Relaxed structures: Fm-3m TiN(100) on I-42m Cu2ZnSiTe4(001)

4 cells of TiN(100) on 1 of Cu2ZnSiTe4(001), with [01-1] along [100]; the film is strained by −0.6% and −0.6% in the plane and +0.4% along its normal. The learned potential PET-MAD placed the film on the substrate, for up to three pairs of terminations. DFT then relaxed up to 6 Å on each side of the interface, with the rest of the substrate held and the rest of the film rigid, and the same atoms of each slab alone.

The interface (8 Cu, 24 N, 4 Si, 16 Te, 24 Ti and 4 Zn atoms), relaxed in r2SCAN+rVV10:
80
Lattice="5.952 0 0 0 5.952 0 0 0 48" pbc="T T F"
Cu 2.96 0.035 6.669
Te 4.754 1.608 6.805
Te 1.218 4.357 6.805
Zn 2.974 2.969 8.306
Si 5.948 5.951 8.379
Te 1.46 1.437 9.907
Te 4.487 4.514 9.904
Cu 2.976 0 11.334
Cu 0 2.976 11.334
Te 4.416 1.536 12.759
Te 1.536 4.416 12.759
Zn 0 0 14.295
Si 2.976 2.976 14.295
Te 1.536 1.536 15.831
Te 4.416 4.416 15.831
Cu 2.976 0 17.256
Cu 0 2.976 17.256
Te 4.512 1.44 18.682
Te 1.44 4.512 18.682
Si 0 0 20.218
Zn 2.976 2.976 20.218
Te 1.44 1.44 21.754
Te 4.512 4.512 21.754
Cu 2.976 0 23.179
Cu 0 2.976 23.179
Te 4.422 1.539 24.598
Te 1.532 4.411 24.599
Zn 0.001 5.951 26.11
Si 2.977 2.975 26.159
Te 1.624 1.397 27.673
Te 4.329 4.555 27.673
Cu 0.004 2.979 28.737
N 0.006 0.003 30.676
N 2.983 0.004 30.7
Ti 1.516 1.484 30.744
N 0.007 2.979 30.681
N 2.983 2.979 30.69
Ti 4.449 4.474 30.744
Ti 4.447 1.461 30.807
Ti 1.518 4.498 30.806
Ti 0.007 0.004 32.817
Ti 2.983 0.003 32.841
N 1.493 1.491 32.783
N 4.472 1.491 32.785
Ti 0.006 2.979 32.813
Ti 2.983 2.979 32.822
N 1.493 4.468 32.785
N 4.473 4.468 32.783
N 0.007 0.003 34.939
N 2.983 0.004 34.945
Ti 1.497 1.494 34.891
Ti 4.47 1.491 34.889
N 0.007 2.98 34.931
N 2.983 2.979 34.942
Ti 1.496 4.468 34.889
Ti 4.468 4.465 34.891
Ti 0.007 0.004 37.048
Ti 2.983 0.004 37.048
N 1.497 1.491 37.018
N 4.473 1.491 37.018
Ti 0.007 2.98 37.048
Ti 2.983 2.98 37.048
N 1.497 4.467 37.018
N 4.473 4.467 37.018
Ti 1.495 1.491 39.132
Ti 4.471 1.491 39.132
Ti 1.495 4.467 39.132
Ti 4.471 4.467 39.132
N 0.009 0.003 39.152
N 2.985 0.003 39.152
N 0.009 2.979 39.152
N 2.985 2.979 39.152
Ti 0.009 0.002 41.138
Ti 2.985 0.002 41.138
Ti 0.009 2.978 41.138
Ti 2.985 2.978 41.138
N 1.498 1.492 41.327
N 4.474 1.492 41.327
N 1.498 4.468 41.327
N 4.474 4.468 41.327

The strained slab of Fm-3m TiN(100) alone (24 N and 24 Ti atoms), relaxed in r2SCAN+rVV10:
48
Lattice="5.952 0 0 0 5.952 0 0 0 24" pbc="T T F"
N 0.009 0.005 6.665
N 2.985 0.005 6.665
N 0.009 2.981 6.665
N 2.985 2.981 6.665
Ti 1.497 1.493 6.84
Ti 4.473 1.493 6.84
Ti 1.497 4.469 6.84
Ti 4.473 4.469 6.84
N 1.497 1.493 8.817
N 4.473 1.494 8.817
N 1.497 4.469 8.817
N 4.473 4.469 8.817
Ti 0.009 0.005 8.855
Ti 2.985 0.005 8.855
Ti 0.009 2.981 8.855
Ti 2.985 2.981 8.855
Ti 1.498 1.494 10.91
Ti 4.474 1.493 10.91
Ti 1.498 4.469 10.91
Ti 4.474 4.47 10.91
N 0.01 0.005 10.97
N 2.986 0.005 10.97
N 0.009 2.981 10.97
N 2.986 2.981 10.97
N 1.498 1.493 13.047
N 4.474 1.493 13.047
N 1.498 4.469 13.047
N 4.474 4.469 13.047
Ti 0.009 0.006 13.077
Ti 2.985 0.006 13.077
Ti 0.009 2.982 13.077
Ti 2.985 2.982 13.077
N 0.011 0.005 15.181
N 2.987 0.005 15.181
Ti 1.497 1.492 15.161
Ti 4.473 1.492 15.161
N 0.011 2.981 15.181
N 2.987 2.981 15.181
Ti 1.497 4.468 15.161
Ti 4.473 4.468 15.161
Ti 0.011 0.004 17.168
Ti 2.987 0.004 17.168
Ti 0.011 2.98 17.168
Ti 2.987 2.98 17.168
N 1.5 1.494 17.356
N 4.476 1.494 17.356
N 1.5 4.47 17.356
N 4.476 4.47 17.356
